Relaxed crystal structures

Rb3AuO (R-3c), relaxed in r2SCAN:
{"group": "R-3c", "cell": {"a": 7.816, "c": 18.869}, "sites": [["Rb", "18e", 0.5364, 0, 0.25], ["Au", "6a", 0, 0, 0.25], ["O", "6b", 0, 0, 0]]}

Cs3KO (P63/mmc), relaxed in r2SCAN:
{"group": "P6_3/mmc", "cell": {"a": 10.265, "c": 7.449}, "sites": [["Cs", "6h", 0.1222, 0.2444, 0.25], ["K", "2d", "1/3", "2/3", 0.75], ["O", "2a", 0, 0, 0]]}

Rb3AuO (Cmcm), no spin, relaxed in r2SCAN:
{"group": "Cmcm", "cell": {"a": 4.153, "b": 14.444, "c": 10.743}, "sites": [["Au", "4c", 0, 0.2509, 0.25], ["O", "4a", 0, 0, 0], ["Rb", "4c", 0.5, 0.4453, 0.25], ["Rb", "8f", 0.5, 0.1233, 0.0383]]}

Rb3AuO (Cmcm), relaxed in r2SCAN:
{"group": "Cmcm", "cell": {"a": 4.155, "b": 14.431, "c": 10.741}, "sites": [["Au", "4c", 0, 0.2508, 0.25], ["O", "4a", 0, 0, 0], ["Rb", "4c", 0.5, 0.4454, 0.25], ["Rb", "8f", 0.5, 0.1234, 0.0382]]}
